Relaxed structures: P4/nmm InBi(001) on Fm-3m YN(100)

1 cell of InBi(001) on 2 of YN(100), with [010] along [001]; the film is strained by +0.4% and +0.4% in the plane and −0.9% along its normal. The learned potential PET-MAD placed the film on the substrate, for up to three pairs of terminations. DFT then relaxed up to 6 Å on each side of the interface, with the rest of the substrate held and the rest of the film rigid, and the same atoms of each slab alone.

The interface (6 Bi, 6 In, 20 N and 20 Y atoms), relaxed in r2SCAN+rVV10:
52
Lattice="3.4554 3.4554 0 -3.4554 3.4554 0 0 0 51.84" pbc="T T F"
N -0.005 3.452 6.727
N 3.451 3.452 6.727
Y -1.728 5.181 6.69
Y 1.728 5.181 6.69
N 1.723 1.727 9.054
Y -3.452 3.456 9.071
Y 0.003 3.456 9.071
N 1.723 5.182 9.054
N 0 0 11.524
Y -1.728 1.728 11.524
Y 1.728 1.728 11.524
N 0 3.455 11.524
Y 0 0 13.968
N -1.728 1.728 13.968
N 1.728 1.728 13.968
Y 0 3.455 13.968
N 0 0 16.411
Y -1.728 1.728 16.411
Y 1.728 1.728 16.411
N 0 3.455 16.411
Y 0 0 18.854
N -1.728 1.728 18.854
N 1.728 1.728 18.854
Y 0 3.455 18.854
N 0 0 21.297
Y -1.728 1.728 21.297
Y 1.728 1.728 21.297
N 0 3.455 21.297
Y 0 0 23.741
N -1.728 1.728 23.741
N 1.728 1.728 23.741
Y 0 3.455 23.741
Y -1.728 1.728 26.173
N -3.454 3.454 26.202
N 0 3.456 26.202
Y -1.727 5.183 26.195
N -1.716 1.724 28.491
N 1.727 1.727 28.513
Y -0.002 0.002 28.598
Y -0.001 3.454 28.599
Bi 1.626 5.212 31.304
In -0.134 3.516 33.228
In 3.335 3.466 33.229
Bi 1.558 1.775 35.146
Bi 1.579 5.225 36.376
In -0.155 3.498 38.265
In 3.303 3.497 38.27
Bi 1.575 1.772 40.158
Bi 1.585 5.219 41.449
In -0.161 3.506 43.322
In 3.312 3.499 43.323
Bi 1.568 1.79 45.101

The strained slab of P4/nmm InBi(001) alone (6 Bi and 6 In atoms), relaxed in r2SCAN+rVV10:
12
Lattice="3.4554 3.4554 0 -3.4554 3.4554 0 0 0 26.88" pbc="T T F"
Bi 1.588 5.212 6.572
In -0.149 3.492 8.385
In 3.309 3.486 8.385
Bi 1.579 1.761 10.315
Bi 1.586 5.214 11.547
In -0.147 3.487 13.436
In 3.31 3.486 13.441
Bi 1.582 1.761 15.329
Bi 1.593 5.208 16.619
In -0.154 3.495 18.493
In 3.319 3.488 18.494
Bi 1.576 1.779 20.272
